Relaxed structures: P63/mmc MoSe2(0001) on R-3m RbLuO2(0001)

2 cells of MoSe2(0001) on 2 of RbLuO2(0001), with [11-20] along [11-20]; the film is strained by +1.7% and +1.7% in the plane and −0.6% along its normal. The learned potential PET-MAD placed the film on the substrate, for up to three pairs of terminations. DFT then relaxed up to 6 Å on each side of the interface, with the rest of the substrate held and the rest of the film rigid, and the same atoms of each slab alone.

The interface (6 Lu, 8 Mo, 12 O, 6 Rb and 16 Se atoms), relaxed in r2SCAN+rVV10:
48
Lattice="-1.6832 2.9154 0 -5.0497 -2.9154 0 0 0 60.48" pbc="T T F"
Rb -3.459 -0.056 7.804
O -1.737 -1.001 9.683
O -5.014 -0.95 9.764
Lu -1.675 0.978 10.763
Lu -3.382 -1.951 10.867
O -3.351 0.009 11.992
O -0.026 -0.015 11.955
Rb -5.05 -0.972 14.041
Rb -1.683 -0.972 14.041
O -3.366 -1.944 16.152
O -1.683 0.972 16.152
Lu -3.366 0 17.263
Lu 0 0 17.263
O -5.05 -0.972 18.375
O -1.683 -0.972 18.375
Rb -3.366 -1.944 20.486
Rb -1.683 0.972 20.486
O -6.704 0.013 22.6
O -3.385 -0.014 22.554
Lu -3.355 1.946 23.647
Lu -5.06 -0.981 23.766
O -1.723 0.945 24.723
O -4.995 0.999 24.81
Rb -3.26 0.051 26.703
Se -4.842 1.056 29.848
Se -1.468 1.06 29.837
Mo -6.527 0.082 31.472
Mo -3.149 0.089 31.471
Se -4.837 1.058 33.105
Se -1.471 1.058 33.109
Se -6.51 0.085 36.328
Se -3.144 0.085 36.328
Mo -4.827 1.056 37.971
Mo -1.461 1.056 37.971
Se -6.51 0.086 39.614
Se -3.143 0.086 39.614
Se -4.825 1.058 42.853
Se -1.458 1.058 42.853
Mo -6.508 0.086 44.494
Mo -3.142 0.086 44.494
Se -4.825 1.057 46.135
Se -1.459 1.057 46.135
Se -6.514 0.088 49.39
Se -3.148 0.088 49.39
Mo -4.832 1.06 51.022
Mo -1.466 1.06 51.022
Se -6.516 0.088 52.659
Se -3.149 0.088 52.659

The strained slab of P63/mmc MoSe2(0001) alone (8 Mo and 16 Se atoms), relaxed in r2SCAN+rVV10:
24
Lattice="-1.6832 2.9154 0 -5.0497 -2.9154 0 0 0 36" pbc="T T F"
Se -4.801 1.066 6.582
Se -1.434 1.067 6.582
Mo -6.484 0.095 8.219
Mo -3.118 0.095 8.219
Se -4.801 1.066 9.857
Se -1.434 1.066 9.857
Se -6.479 0.087 13.097
Se -3.112 0.087 13.097
Mo -4.796 1.058 14.74
Mo -1.429 1.058 14.74
Se -6.478 0.088 16.383
Se -3.112 0.088 16.383
Se -4.794 1.059 19.621
Se -1.427 1.059 19.621
Mo -6.477 0.088 21.262
Mo -3.111 0.088 21.262
Se -4.794 1.059 22.903
Se -1.427 1.059 22.903
Se -6.483 0.09 26.159
Se -3.116 0.09 26.159
Mo -4.801 1.062 27.791
Mo -1.435 1.062 27.791
Se -6.484 0.09 29.428
Se -3.118 0.09 29.428
